Relaxed structures: P63/mmc CuS(0001) on P31c Si3N4(10-10)

11 cells of CuS(0001) on 3 of Si3N4(10-10), with [14-50] along [1-213]; the film is strained by +1.2% and −4.1% in the plane and +0.7% along its normal. The learned potential PET-MAD placed the film on the substrate, for up to three pairs of terminations. DFT then relaxed up to 6 Å on each side of the interface, with the rest of the substrate held and the rest of the film rigid, and the same atoms of each slab alone.

The interface (66 Cu, 144 N, 66 S and 108 Si atoms), relaxed in r2SCAN+rVV10:
384
Lattice="5.6136 7.7442 0 -11.2272 7.7442 0 0 0 48" pbc="T T F"
Si -0.043 0.753 6.622
Si -5.657 8.497 6.622
Si -0.043 8.497 6.622
N -9.63 8.797 6.764
N -4.016 8.797 6.764
N 1.598 8.797 6.764
N -3.425 3.832 6.899
N 2.188 3.832 6.899
N -3.425 11.576 6.899
N -1.338 1.631 7.094
N -5.534 6.882 7.113
N 0.08 6.882 7.113
N -6.952 9.376 7.094
N -1.338 9.376 7.094
N -5.534 14.626 7.113
Si -2.974 2.337 7.246
Si -8.588 10.081 7.246
Si -2.974 10.081 7.246
N -8.276 6.314 7.47
N -2.663 6.314 7.47
N 2.951 6.314 7.47
Si -9.547 7.311 7.724
Si -3.933 7.311 7.724
Si 1.681 7.311 7.724
Si -2.955 4.718 8.214
Si 2.659 4.718 8.214
Si -6.773 6.425 8.233
Si -1.159 6.425 8.233
Si 4.455 6.425 8.233
Si -2.955 12.462 8.214
Si -1.208 1.581 8.912
N -6.881 4.861 8.909
N -1.267 4.861 8.909
Si -6.821 9.325 8.912
Si -1.208 9.325 8.912
N -6.881 12.605 8.909
N -2.721 2.305 9.063
N -8.334 10.049 9.063
N -2.721 10.049 9.063
N 0.167 2.429 9.401
N -9.642 7.73 9.394
N -6.766 7.704 9.407
N -4.028 7.73 9.394
N -1.152 7.704 9.407
N 1.585 7.73 9.394
N 4.462 7.704 9.407
N -5.447 10.174 9.401
N 0.167 10.174 9.401
N -4.146 4.974 9.527
N 1.467 4.974 9.527
N -4.146 12.718 9.527
Si -5.645 4.106 9.839
Si -0.031 4.106 9.839
Si -5.645 11.85 9.839
Si -9.627 9.355 9.925
Si -4.014 9.355 9.925
Si 1.6 9.356 9.925
Si -3.997 6.413 10.477
Si 1.617 6.413 10.477
Si -3.997 14.157 10.477
Si -6.785 7.4 11.08
Si -1.172 7.4 11.08
Si 4.442 7.4 11.08
N -8.209 6.502 11.476
N -5.39 6.506 11.499
N -2.595 6.502 11.476
N 0.223 6.506 11.499
N 3.018 6.502 11.476
N -5.39 14.25 11.499
N -0.316 3.872 11.571
N -9.697 9.431 11.646
N -4.083 9.431 11.646
N 1.53 9.431 11.646
N -5.929 11.616 11.571
N -0.316 11.616 11.571
N -1.277 1.158 11.951
N -6.89 8.902 11.951
N -1.277 8.902 11.951
Si -0.001 2.301 12.222
Si -5.615 10.045 12.222
Si -0.001 10.045 12.222
Si -5.615 5.221 12.606
Si -0.001 5.221 12.606
Si -5.615 12.966 12.606
Si -8.422 9.093 12.771
Si -2.808 9.093 12.771
Si 2.806 9.093 12.771
Si -8.422 6.173 13.155
Si -2.808 6.173 13.155
Si 2.806 6.173 13.155
N -4.083 5.03 13.426
N 1.53 5.03 13.426
N -4.083 12.774 13.426
N -6.89 5.559 13.731
N -1.277 5.559 13.731
N -6.89 13.303 13.731
N -8.736 7.744 13.806
N -3.123 7.744 13.806
N 2.491 7.744 13.806
N -2.589 2.628 13.929
N 0.218 2.664 13.908
N -8.203 10.372 13.929
N -5.396 10.409 13.908
N -2.589 10.372 13.929
N 0.218 10.409 13.908
Si -3.973 3.558 14.342
Si 1.64 3.558 14.342
Si -3.973 11.303 14.342
Si -1.166 2.557 14.921
Si -6.78 10.301 14.921
Si -1.166 10.301 14.921
Si -6.78 5.501 15.464
Si -1.166 5.501 15.464
Si -8.422 7.966 15.492
Si -2.808 7.966 15.492
Si 2.806 7.966 15.492
Si -6.78 13.245 15.464
N -1.277 1.028 15.737
N -6.89 8.772 15.737
N -1.277 8.772 15.737
N -3.97 3.872 16.042
N -1.163 3.872 16.042
N 1.644 3.872 16.042
N -8.203 6.324 16.021
N -2.589 6.324 16.021
N 3.025 6.324 16.021
N -6.777 11.616 16.042
N -3.97 11.616 16.042
N -1.163 11.616 16.042
N -5.396 6.324 16.063
N 0.218 6.324 16.063
N -5.396 14.068 16.063
N -9.697 8.772 16.347
N -4.083 8.772 16.347
N 1.53 8.772 16.347
Si -0.001 0.222 16.591
Si -3.973 5.501 16.62
Si 1.64 5.501 16.62
Si -5.615 7.966 16.591
Si -0.001 7.966 16.591
Si -3.973 13.245 16.62
Si 1.64 2.557 17.163
Si -3.973 10.301 17.163
Si 1.64 10.301 17.163
Si -1.166 3.558 17.741
Si -6.78 11.303 17.741
Si -1.166 11.303 17.741
N 0.218 2.628 18.155
N -2.589 2.664 18.176
N -8.203 10.409 18.176
N -5.396 10.372 18.155
N -2.589 10.409 18.176
N 0.218 10.372 18.155
N -5.929 7.744 18.277
N -0.316 7.744 18.277
N 5.298 7.744 18.277
N -4.083 5.559 18.353
N 1.53 5.559 18.353
N -4.083 13.303 18.353
N -6.89 5.03 18.658
N -1.277 5.03 18.658
N -6.89 12.774 18.658
Si -5.615 6.173 18.928
Si -0.001 6.173 18.928
Si -5.615 13.917 18.928
Si -0.001 1.349 19.312
Si -5.615 9.093 19.312
Si -0.001 9.093 19.312
Si -2.808 5.221 19.478
Si 2.806 5.221 19.478
Si -2.808 12.966 19.478
Si -2.808 2.301 19.862
Si -8.422 10.045 19.862
Si -2.808 10.045 19.862
N -9.697 8.902 20.133
N -4.083 8.902 20.133
N 1.53 8.902 20.133
N -1.269 1.705 20.448
N -6.894 9.435 20.424
N -1.275 9.432 20.441
N -3.108 3.876 20.536
N 2.49 3.877 20.526
N -3.103 11.621 20.527
N -8.195 6.493 20.633
N -5.383 6.508 20.607
N -2.579 6.494 20.632
N 0.227 6.514 20.613
N 3.028 6.513 20.622
N -5.388 14.274 20.608
Si -9.584 7.422 21.048
Si -3.968 7.419 21.033
Si 1.637 7.426 21.049
Si -6.768 6.416 21.614
Si -1.157 6.42 21.626
Si 4.447 6.458 21.611
Si -6.792 9.382 22.148
Si -1.159 1.663 22.187
Si -2.803 4.099 22.236
Si 2.815 4.113 22.215
Si -1.168 9.374 22.178
Si -2.776 11.847 22.215
N -6.883 12.68 22.435
N -6.882 4.931 22.529
N -1.272 4.922 22.512
N -9.606 7.729 22.744
N -6.77 7.749 22.69
N -3.99 7.738 22.712
N -1.15 7.736 22.727
N 1.631 7.751 22.735
N 4.472 7.768 22.731
N -8.207 10.199 22.726
N -5.408 10.24 22.709
N -2.597 10.194 22.722
N -2.598 2.453 22.761
N 0.22 2.503 22.819
N 0.191 10.235 22.796
N -4.032 12.65 23.089
N -4.064 4.873 23.152
N 1.607 4.931 23.152
Si -4.011 9.378 23.238
Si -9.594 9.361 23.292
Si 1.598 9.38 23.289
Si -5.591 11.893 23.268
Si 0.032 4.166 23.419
Si -5.633 4.118 23.463
Si -4.009 6.432 23.899
Si -3.997 14.167 23.931
Si 1.644 6.492 23.957
Si -1.141 7.324 24.414
Si -6.726 7.352 24.361
Si 4.521 7.43 24.43
N -5.401 6.492 24.854
N 0.217 6.461 24.858
N -5.989 11.579 24.894
N -5.433 14.175 24.86
N -8.277 6.808 24.957
N -2.723 6.837 24.956
N 2.939 7.011 25.013
N -4.165 9.405 25.001
N -0.274 3.847 25.077
N -9.666 9.299 25.065
N 1.462 9.38 25.068
N -0.456 11.483 25.092
N -6.87 8.841 25.275
N -1.348 8.812 25.309
N -1.166 1.181 25.358
Si -5.721 10.039 25.5
Si 0.103 2.307 25.624
Si -0.103 9.927 25.638
Si -2.968 8.408 25.706
Si -8.431 8.345 25.788
Si 2.803 8.591 25.787
Cu -5.957 12.875 26.207
Cu 0.195 5.169 26.366
Cu -1.331 12.317 26.532
Cu -4.954 6.701 26.715
S -6.317 11.006 27.57
Cu -3.189 3.965 27.663
S 0.612 2.772 27.771
S 1.724 6.002 27.761
S -3.671 8.229 27.782
S -3.111 12.342 27.796
S -5.147 4.902 27.889
S -1.557 5.404 27.857
S -8.178 8.021 27.891
S 2.93 9.478 27.851
S -0.397 9.635 27.886
Cu -0.502 0.83 27.953
Cu -1.418 7.61 27.97
Cu -8.383 10.309 27.996
Cu -4.171 10.408 28.038
S -6.426 14.169 27.973
Cu -4.245 14.323 27.971
Cu 1.106 8.044 28.073
Cu 1.829 6.104 29.97
Cu -6.71 11.098 30.027
Cu -3.094 11.839 29.999
Cu 0.892 2.63 30.105
Cu -5.183 4.833 30.078
Cu -1.611 5.441 30.058
Cu -5.764 14.573 30.118
Cu -2.684 1.895 30.198
Cu -7.778 7.585 30.223
Cu -4.124 8.314 30.187
Cu -0.564 8.981 30.171
S -1.116 3.381 30.829
S 2.49 4.083 30.771
S -7.179 5.522 30.825
S -3.596 6.21 30.821
S -0.087 6.902 30.836
S 3.431 7.541 30.837
S -9.823 8.291 30.83
S -6.167 9.022 30.794
S -2.577 9.8 30.813
S 0.952 10.498 30.843
S -5.121 12.518 30.832
S -1.086 3.393 32.922
S 2.487 4.097 32.922
S -7.21 5.505 32.922
S -3.637 6.209 32.922
S -0.065 6.913 32.922
S 3.507 7.617 32.922
S -9.761 8.321 32.922
S -6.189 9.025 32.922
S -2.616 9.729 32.922
S 0.956 10.433 32.922
S -5.168 12.545 32.922
Cu -0.542 1.318 33.644
Cu -3.094 4.134 33.644
Cu 0.479 4.838 33.644
Cu -5.645 6.95 33.644
Cu -2.073 7.654 33.644
Cu 1.499 8.358 33.644
Cu -8.197 9.766 33.644
Cu -4.625 10.47 33.644
Cu -1.052 11.174 33.644
Cu -7.176 13.286 33.644
Cu -3.604 13.99 33.644
S -0.57 1.284 35.971
Cu -2.573 2.033 35.971
Cu 0.999 2.737 35.971
S -3.122 4.099 35.971
Cu -5.125 4.849 35.971
S 0.451 4.803 35.971
Cu -1.552 5.553 35.971
Cu 2.02 6.257 35.971
S -5.673 6.916 35.971
S -2.101 7.62 35.971
Cu -7.676 7.665 35.971
S 1.471 8.324 35.971
Cu -4.104 8.369 35.971
Cu -0.532 9.073 35.971
S -8.225 9.732 35.971
S -4.653 10.436 35.971
S -1.08 11.14 35.971
Cu -6.656 11.185 35.971
Cu -3.083 11.889 35.971
S -7.204 13.252 35.971
S -3.632 13.956 35.971
Cu -5.635 14.705 35.971
Cu -0.535 1.304 38.279
Cu -3.087 4.12 38.279
Cu 0.485 4.824 38.279
Cu -5.639 6.936 38.279
Cu -2.066 7.64 38.279
Cu 1.506 8.344 38.279
Cu -8.19 9.752 38.279
Cu -4.618 10.456 38.279
Cu -1.046 11.16 38.279
Cu -7.17 13.272 38.279
Cu -3.597 13.976 38.279
S -1.084 3.371 38.992
S 2.488 4.075 38.992
S -7.208 5.483 38.992
S -3.636 6.187 38.992
S -0.063 6.891 38.992
S 3.509 7.595 38.992
S -9.759 8.299 38.992
S -6.187 9.003 38.992
S -2.615 9.707 38.992
S 0.957 10.411 38.992
S -5.167 12.524 38.992
S -1.103 3.364 41.178
S 2.469 4.068 41.178
S -7.227 5.476 41.178
S -3.655 6.18 41.178
S -0.083 6.884 41.178
S 3.49 7.588 41.178
S -9.779 8.292 41.178
S -6.207 8.996 41.178
S -2.634 9.7 41.178
S 0.938 10.405 41.178
S -5.186 12.517 41.178
Cu -2.674 1.907 41.417
Cu 0.898 2.611 41.417
Cu -5.226 4.723 41.417
Cu -1.654 5.427 41.417
Cu 1.919 6.131 41.417
Cu -7.778 7.539 41.417
Cu -4.205 8.243 41.417
Cu -0.633 8.947 41.417
Cu -6.757 11.059 41.417
Cu -3.185 11.763 41.417
Cu -5.736 14.579 41.417

The strained slab of P63/mmc CuS(0001) alone (66 Cu and 66 S atoms), relaxed in r2SCAN+rVV10:
132
Lattice="5.6136 7.7442 0 -11.2272 7.7442 0 0 0 26.88" pbc="T T F"
Cu -0.636 1.153 6.646
S -2.637 1.903 6.622
S 0.936 2.607 6.621
Cu -3.187 3.969 6.648
S -5.188 4.719 6.623
Cu 0.385 4.673 6.65
S -1.615 5.423 6.622
S 1.957 6.128 6.623
Cu -5.739 6.785 6.641
S -7.739 7.535 6.623
Cu -2.167 7.489 6.643
S -4.167 8.239 6.623
Cu 1.405 8.193 6.639
S -0.595 8.944 6.623
Cu -8.29 9.601 6.643
Cu -4.718 10.305 6.643
Cu -1.147 11.009 6.641
S -6.718 11.056 6.623
S -3.147 11.76 6.623
Cu -7.27 13.121 6.642
Cu -3.698 13.826 6.643
S -5.698 14.576 6.623
Cu -2.629 1.922 8.899
Cu 0.944 2.626 8.898
Cu -5.18 4.738 8.9
Cu -1.608 5.442 8.899
Cu 1.964 6.146 8.9
Cu -7.732 7.554 8.9
Cu -4.16 8.258 8.9
Cu -0.587 8.962 8.9
Cu -6.711 11.074 8.899
Cu -3.139 11.778 8.9
Cu -5.691 14.594 8.899
S -1.065 3.372 9.694
S 2.507 4.076 9.694
S -7.189 5.484 9.694
S -3.617 6.188 9.694
S -0.045 6.892 9.694
S 3.528 7.596 9.694
S -9.741 8.3 9.694
S -6.169 9.004 9.694
S -2.596 9.708 9.694
S 0.976 10.412 9.694
S -5.148 12.524 9.694
S -1.058 3.369 11.782
S 2.514 4.073 11.782
S -7.182 5.481 11.782
S -3.61 6.185 11.782
S -0.037 6.889 11.782
S 3.535 7.594 11.782
S -9.733 8.298 11.782
S -6.161 9.002 11.782
S -2.589 9.706 11.782
S 0.983 10.409 11.782
S -5.141 12.522 11.782
Cu -0.514 1.295 12.505
Cu -3.066 4.111 12.505
Cu 0.506 4.815 12.505
Cu -5.618 6.927 12.505
Cu -2.045 7.631 12.505
Cu 1.527 8.335 12.505
Cu -8.169 9.743 12.505
Cu -4.597 10.447 12.505
Cu -1.025 11.151 12.505
Cu -7.149 13.263 12.505
Cu -3.576 13.967 12.505
S -0.542 1.26 14.832
Cu -2.546 2.009 14.832
Cu 1.027 2.713 14.832
S -3.094 4.076 14.832
Cu -5.097 4.825 14.832
S 0.478 4.78 14.832
Cu -1.525 5.529 14.832
Cu 2.047 6.234 14.832
S -5.646 6.892 14.832
Cu -7.649 7.641 14.832
S -2.073 7.596 14.832
Cu -4.077 8.345 14.832
S 1.499 8.3 14.832
Cu -0.504 9.05 14.832
S -8.197 9.709 14.832
S -4.625 10.412 14.832
S -1.053 11.117 14.832
Cu -6.628 11.162 14.832
Cu -3.056 11.866 14.832
S -7.177 13.229 14.832
S -3.604 13.933 14.832
Cu -5.607 14.682 14.832
Cu -0.508 1.281 17.14
Cu -3.059 4.097 17.14
Cu 0.513 4.801 17.14
Cu -5.611 6.913 17.14
Cu -2.039 7.617 17.14
Cu 1.534 8.321 17.14
Cu -8.163 9.729 17.14
Cu -4.59 10.433 17.14
Cu -1.018 11.137 17.14
Cu -7.142 13.249 17.14
Cu -3.57 13.953 17.14
S -1.056 3.348 17.853
S 2.516 4.052 17.853
S -7.18 5.46 17.853
S -3.608 6.164 17.853
S -0.036 6.868 17.853
S 3.537 7.572 17.853
S -9.732 8.276 17.853
S -6.16 8.98 17.853
S -2.587 9.684 17.853
S 0.985 10.388 17.853
S -5.139 12.5 17.853
S -1.076 3.341 20.038
S 2.497 4.045 20.038
S -7.2 5.453 20.038
S -3.627 6.157 20.038
S -0.055 6.861 20.038
S 3.517 7.565 20.038
S -9.751 8.269 20.038
S -6.179 8.973 20.038
S -2.607 9.677 20.038
S 0.965 10.381 20.038
S -5.158 12.493 20.038
Cu -2.647 1.884 20.277
Cu 0.925 2.588 20.277
Cu -5.199 4.7 20.277
Cu -1.626 5.404 20.277
Cu 1.946 6.108 20.277
Cu -7.75 7.516 20.277
Cu -4.178 8.22 20.277
Cu -0.605 8.924 20.277
Cu -6.73 11.036 20.277
Cu -3.157 11.74 20.277
Cu -5.709 14.556 20.277

The interface (66 Cu, 144 N, 66 S and 108 Si atoms), relaxed in r2SCAN+rVV10:
384
Lattice="5.6136 7.7442 0 -11.2272 7.7442 0 0 0 48" pbc="T T F"
Si -0.043 0.753 6.661
Si -5.657 8.497 6.661
Si -0.043 8.497 6.661
N -9.63 8.797 6.803
N -4.016 8.797 6.803
N 1.598 8.797 6.803
N -3.425 3.832 6.938
N 2.188 3.832 6.938
N -3.425 11.576 6.938
N -1.338 1.631 7.133
N -6.952 9.376 7.133
N -1.338 9.376 7.133
N -5.534 6.882 7.153
N 0.08 6.882 7.153
N -5.534 14.626 7.153
Si -2.974 2.337 7.285
Si -8.588 10.081 7.285
Si -2.974 10.081 7.285
N -8.276 6.314 7.51
N -2.663 6.314 7.51
N 2.951 6.314 7.51
Si -9.547 7.311 7.763
Si -3.933 7.311 7.763
Si 1.681 7.311 7.763
Si -2.955 4.718 8.253
Si 2.659 4.718 8.253
Si -6.773 6.425 8.272
Si -1.159 6.425 8.272
Si 4.455 6.425 8.272
Si -2.955 12.462 8.253
N -6.881 4.861 8.948
N -1.267 4.861 8.948
N -6.881 12.605 8.948
Si -1.208 1.581 8.951
Si -6.821 9.325 8.951
Si -1.208 9.325 8.951
N -2.721 2.305 9.102
N -8.334 10.049 9.102
N -2.721 10.049 9.102
N 0.167 2.429 9.44
N -9.642 7.73 9.433
N -6.766 7.704 9.447
N -4.028 7.73 9.433
N -1.152 7.704 9.447
N 1.585 7.73 9.433
N 4.462 7.704 9.447
N -5.447 10.174 9.44
N 0.167 10.174 9.44
N -4.146 4.974 9.566
N 1.467 4.974 9.566
N -4.146 12.718 9.566
Si -5.645 4.106 9.878
Si -0.031 4.106 9.878
Si -5.645 11.85 9.878
Si -9.627 9.355 9.964
Si -4.014 9.355 9.964
Si 1.6 9.356 9.964
Si -3.997 6.413 10.517
Si 1.617 6.413 10.517
Si -3.997 14.157 10.517
Si -6.785 7.4 11.119
Si -1.172 7.4 11.119
Si 4.442 7.4 11.119
N -8.209 6.502 11.515
N -5.39 6.506 11.538
N -2.595 6.502 11.515
N 0.223 6.506 11.538
N 3.018 6.502 11.515
N -5.39 14.25 11.538
N -0.316 3.872 11.61
N -5.929 11.616 11.61
N -0.316 11.616 11.61
N -9.697 9.431 11.685
N -4.083 9.431 11.685
N 1.53 9.431 11.685
N -1.277 1.158 11.991
N -6.89 8.902 11.991
N -1.277 8.902 11.991
Si -0.001 2.301 12.261
Si -5.615 10.045 12.261
Si -0.001 10.045 12.261
Si -5.615 5.221 12.645
Si -0.001 5.221 12.645
Si -5.615 12.966 12.645
Si -8.422 9.093 12.811
Si -2.808 9.093 12.811
Si 2.806 9.093 12.811
Si -8.422 6.173 13.195
Si -2.808 6.173 13.195
Si 2.806 6.173 13.195
N -4.083 5.03 13.465
N 1.53 5.03 13.465
N -4.083 12.774 13.465
N -6.89 5.559 13.77
N -1.277 5.559 13.77
N -8.736 7.744 13.846
N -3.123 7.744 13.846
N 2.491 7.744 13.846
N -6.89 13.303 13.77
N 0.218 2.664 13.947
N -5.396 10.409 13.947
N 0.218 10.409 13.947
N -2.589 2.628 13.968
N -8.203 10.372 13.968
N -2.589 10.372 13.968
Si -3.973 3.558 14.382
Si 1.64 3.558 14.382
Si -3.973 11.303 14.382
Si -1.166 2.557 14.96
Si -6.78 10.301 14.96
Si -1.166 10.301 14.96
Si -6.78 5.501 15.503
Si -1.166 5.501 15.503
Si -8.422 7.966 15.532
Si -2.808 7.966 15.532
Si 2.806 7.966 15.532
Si -6.78 13.245 15.503
N -1.277 1.028 15.776
N -6.89 8.772 15.776
N -1.277 8.772 15.776
N -3.97 3.872 16.081
N -1.163 3.872 16.081
N 1.644 3.872 16.081
N -8.203 6.324 16.06
N -5.396 6.324 16.102
N -2.589 6.324 16.06
N 0.218 6.324 16.102
N 3.025 6.324 16.06
N -6.777 11.616 16.081
N -3.97 11.616 16.081
N -1.163 11.616 16.081
N -5.396 14.068 16.102
N -9.697 8.772 16.386
N -4.083 8.772 16.386
N 1.53 8.772 16.386
Si -0.001 0.222 16.631
Si -5.615 7.966 16.631
Si -0.001 7.966 16.631
Si -3.973 5.501 16.659
Si 1.64 5.501 16.659
Si -3.973 13.245 16.659
Si 1.64 2.557 17.203
Si -3.973 10.301 17.203
Si 1.64 10.301 17.203
Si -1.166 3.558 17.781
Si -6.78 11.303 17.781
Si -1.166 11.303 17.781
N 0.218 2.628 18.194
N -2.589 2.664 18.215
N -8.203 10.409 18.215
N -5.396 10.372 18.194
N -2.589 10.409 18.215
N 0.218 10.372 18.194
N -5.929 7.744 18.317
N -0.316 7.744 18.317
N 5.298 7.744 18.317
N -4.083 5.559 18.392
N 1.53 5.559 18.392
N -4.083 13.303 18.392
N -6.89 5.03 18.697
N -1.277 5.03 18.697
N -6.89 12.774 18.697
Si -5.615 6.173 18.968
Si -0.001 6.173 18.968
Si -5.615 13.917 18.968
Si -0.001 1.349 19.352
Si -5.615 9.093 19.352
Si -0.001 9.093 19.352
Si -2.808 5.221 19.517
Si 2.806 5.221 19.517
Si -2.808 12.966 19.517
Si -2.808 2.301 19.901
Si -8.422 10.045 19.901
Si -2.808 10.045 19.901
N -9.697 8.902 20.172
N -4.083 8.902 20.172
N 1.53 8.902 20.172
N -1.255 1.712 20.492
N -6.867 9.472 20.474
N -1.254 9.468 20.481
N -3.104 3.883 20.583
N 2.516 3.888 20.588
N -8.198 6.509 20.627
N -5.398 6.498 20.645
N -2.58 6.51 20.625
N -3.112 11.627 20.578
N 0.218 6.508 20.653
N 3.035 6.5 20.658
N -5.408 14.251 20.652
Si -9.594 7.405 21.043
Si -3.978 7.401 21.049
Si 1.641 7.405 21.073
Si -6.801 6.423 21.644
Si -1.189 6.426 21.646
Si 4.434 6.423 21.678
Si -1.188 1.641 22.225
Si -6.798 9.381 22.2
Si -1.193 9.381 22.209
Si -2.841 4.111 22.303
Si 2.797 4.119 22.306
Si -2.84 11.856 22.292
N -6.961 4.98 22.608
N -1.339 4.985 22.614
N -2.624 2.448 22.741
N -9.608 7.728 22.704
N -3.956 7.7 22.715
N -1.207 7.744 22.721
N -6.822 7.751 22.703
N -8.23 10.197 22.726
N -2.626 10.193 22.73
N -6.939 12.733 22.667
N 1.678 7.713 22.758
N 4.411 7.743 22.773
N 0.104 2.383 23.081
N -5.502 10.083 23.076
N 0.104 10.083 23.086
N -4.08 4.859 23.243
N 1.572 4.904 23.242
N -4.086 12.639 23.208
Si -9.587 9.343 23.257
Si -3.968 9.313 23.261
Si 1.64 9.337 23.281
Si -0.101 4.702 23.85
Si -5.764 4.718 23.898
Si -3.974 6.446 23.919
Si -5.707 12.416 23.912
Si -3.955 14.212 23.885
Si 1.663 6.469 23.967
Si -6.786 7.334 24.38
Si -1.184 7.327 24.396
Si 4.448 7.359 24.455
N -5.506 6.305 24.649
N 0.115 6.311 24.675
N -5.471 14.064 24.754
Si -0.09 2.297 24.892
N -8.324 6.837 24.945
Si -5.739 9.949 24.878
Si -0.166 10.005 24.873
N -2.731 6.839 25.025
N -9.722 9.339 24.991
N -4.117 9.295 25.003
N 1.484 9.373 25.031
N 2.894 6.867 25.154
N -1.266 1.124 25.325
N -0.463 3.856 25.278
N -6.878 8.786 25.333
N -1.254 8.787 25.323
N -6.048 11.511 25.291
N -0.615 11.54 25.254
Si -8.522 8.398 25.748
Si -2.895 8.427 25.79
Si 2.693 8.524 25.874
Cu -5.026 13.985 26.846
Cu -0.308 5.064 26.898
Cu -1.543 11.853 26.993
Cu 3.12 5.87 27.203
Cu -5.51 11.342 27.222
Cu -1.445 1.744 27.544
Cu -3.89 4.974 27.621
Cu 0.933 8.851 27.591
S -9.073 7.859 27.653
S -3.651 12.377 27.779
S 1.141 6.692 27.897
S -3.33 2.864 27.992
S -5.906 5.693 28.032
S -2.138 6.235 27.958
Cu -3.003 8.39 28.031
S 0.226 3.228 28.133
S 4.643 7.369 28.095
S -5.107 9.124 28.083
S -1.149 9.76 28.138
S -7.545 11.663 28.127
Cu -6.909 7.731 28.349
Cu -8.967 9.931 28.445
S -3.552 12.734 29.911
S 1.362 6.931 30.015
S -3.185 2.724 30.121
S -5.676 5.619 30.141
S -2.082 6.231 30.083
S 5.045 7.65 30.15
S -4.516 9.194 30.112
S 0.346 3.397 30.216
S -1.066 9.855 30.224
S -7.256 12.068 30.175
S -7.933 8.691 30.252
Cu -7.692 6.502 30.794
Cu -4.075 7.057 30.844
Cu 2.987 8.362 30.822
Cu -10.102 9.062 30.814
Cu -5.515 13.344 30.822
Cu -5.115 3.578 30.881
Cu -1.667 4.173 30.887
Cu 1.892 4.914 30.865
Cu -0.574 7.731 30.873
Cu -3.045 10.771 30.861
Cu -6.414 10.159 30.982
S 0.928 1.398 33.172
Cu -1.075 2.148 33.174
S -1.624 4.214 33.172
S 1.949 4.918 33.172
Cu -3.627 4.964 33.174
Cu -0.054 5.668 33.174
S -7.748 6.326 33.172
Cu 3.518 6.372 33.174
S -4.175 7.03 33.172
Cu -9.751 7.076 33.174
S -0.603 7.734 33.172
Cu -6.178 7.78 33.174
S 2.969 8.438 33.172
Cu -2.606 8.484 33.174
Cu 0.966 9.188 33.174
S -6.727 9.846 33.172
S -3.155 10.55 33.172
Cu -8.73 10.596 33.174
Cu -5.158 11.3 33.174
S 0.417 11.254 33.172
Cu -1.586 12.004 33.174
S -5.706 13.366 33.172
Cu 0.953 1.438 35.5
Cu -1.599 4.254 35.5
Cu 1.974 4.958 35.5
Cu -7.723 6.366 35.5
Cu -4.15 7.07 35.5
Cu -0.578 7.774 35.5
Cu 2.994 8.478 35.5
Cu -6.702 9.886 35.5
Cu -3.13 10.59 35.5
Cu 0.443 11.294 35.5
Cu -5.681 13.406 35.5
S -3.162 2.807 36.222
S 0.411 3.511 36.222
S -5.713 5.623 36.222
S -2.141 6.327 36.222
S 1.431 7.031 36.222
S 5.004 7.735 36.222
S -8.265 8.439 36.222
S -4.693 9.143 36.222
S -1.12 9.847 36.222
S -7.244 11.959 36.222
S -3.672 12.663 36.222
S -3.168 2.794 38.314
S 0.404 3.498 38.314
S -5.72 5.61 38.314
S -2.147 6.314 38.314
S 1.425 7.018 38.314
S 4.997 7.722 38.314
S -8.272 8.426 38.314
S -4.699 9.13 38.314
S -1.127 9.834 38.314
S -7.251 11.946 38.314
S -3.679 12.65 38.314
Cu -1.161 2.05 39.082
Cu -3.712 4.866 39.082
Cu -0.14 5.57 39.082
Cu 3.432 6.274 39.082
Cu -9.836 6.978 39.082
Cu -6.264 7.682 39.082
Cu -2.692 8.386 39.082
Cu 0.881 9.09 39.082
Cu -8.816 10.498 39.082
Cu -5.243 11.202 39.082
Cu -1.671 11.906 39.082
Cu 0.833 1.304 41.385
S -1.17 2.053 41.359
Cu -1.718 4.12 41.385
Cu 1.854 4.824 41.385
S -3.721 4.869 41.359
S -0.149 5.573 41.359
Cu -7.842 6.232 41.385
S 3.423 6.277 41.359
Cu -4.27 6.936 41.385
S -9.845 6.981 41.359
Cu -0.698 7.64 41.385
S -6.273 7.685 41.359
Cu 2.875 8.344 41.385
S -2.701 8.389 41.359
S 0.872 9.093 41.359
Cu -6.822 9.752 41.385
S -8.825 10.501 41.359
Cu -3.249 10.456 41.385
S -5.252 11.205 41.359
Cu 0.323 11.16 41.385
S -1.68 11.909 41.359
Cu -5.801 13.272 41.385
